Relaxed structures: CuIn2AsTe2

In CuIn2AsTe2, a fraction x of the Cu atoms was replaced by Ag. Every composition used one cell of 12 atoms with 2 of these sites, and the atoms and the lattice relaxed.

CuIn2AsTe2 (F222), relaxed in r2SCAN (VASP):
{"group": "F222", "cell": {"a": 6.193, "b": 6.194, "c": 18.591}, "sites": [["As", "4c", 0.25, 0.25, 0.25], ["Cu", "4a", 0, 0, 0], ["In", "8g", 0, 0, 0.3308], ["Te", "8h", 0.25, 0.25, 0.5737]]}

CuIn2AsTe2 (started in F222), relaxed in PBEsol (VASP) (doubtful: it relaxed to a cell whose proportions differ from the given one's by over 8%):
{"group": "I-4m2", "cell": {"a": 4.357, "c": 18.459}, "sites": [["As", "2c", 0, 0.5, 0.25], ["Cu", "2a", 0, 0, 0], ["In", "4e", 0, 0, 0.3313], ["Te", "4f", 0, 0.5, 0.5724]]}

CuIn2AsTe2 (started in F222), relaxed in vdW-DF3-opt2 (Quantum ESPRESSO):
{"group": "I-4m2", "cell": {"a": 4.395, "c": 18.635}, "sites": [["As", "2c", 0, 0.5, 0.25], ["Cu", "2a", 0, 0, 0], ["In", "4e", 0, 0, 0.3311], ["Te", "4f", 0, 0.5, 0.5728]]}

CuIn2AsTe2 (F222), relaxed in optB88-vdW (SIESTA):
{"group": "F222", "cell": {"a": 6.296, "b": 6.297, "c": 18.75}, "sites": [["As", "4d", 0.25, 0.25, 0.75], ["Cu", "4a", 0, 0, 0], ["In", "8g", 0, 0, 0.3312], ["Te", "8h", 0.25, 0.25, 0.0726]]}

CuAgIn4As2Te4 (C222), relaxed in PBEsol (VASP) (doubtful: it relaxed to a cell whose proportions differ from the given one's by over 8%):
{"group": "C222", "cell": {"a": 6.229, "b": 18.684, "c": 6.236}, "sites": [["Ag", "2a", 0, 0, 0], ["As", "4k", 0.25, 0.25, 0.2459], ["Cu", "2c", 0, 0.5, 0.5], ["In", "4g", 0, 0.3303, 0], ["In", "4h", 0, 0.1718, 0.5], ["Te", "8l", 0.2394, 0.4227, 0.7371]]}

CuAgIn4As2Te4 (C222), relaxed in vdW-DF3-opt2 (Quantum ESPRESSO):
{"group": "C222", "cell": {"a": 6.29, "b": 18.877, "c": 6.296}, "sites": [["Ag", "2a", 0, 0, 0], ["As", "4k", 0.25, 0.25, 0.2456], ["Cu", "2c", 0, 0.5, 0.5], ["In", "4g", 0, 0.3301, 0], ["In", "4h", 0, 0.1721, 0.5], ["Te", "8l", 0.2391, 0.4221, 0.7367]]}

AgIn2AsTe2 (I-4m2), relaxed in optB88-vdW (SIESTA):
{"group": "I-4m2", "cell": {"a": 4.517, "c": 19.524}, "sites": [["Ag", "2a", 0, 0, 0], ["As", "2c", 0, 0.5, 0.25], ["In", "4e", 0, 0, 0.3267], ["Te", "4f", 0, 0.5, 0.5836]]}
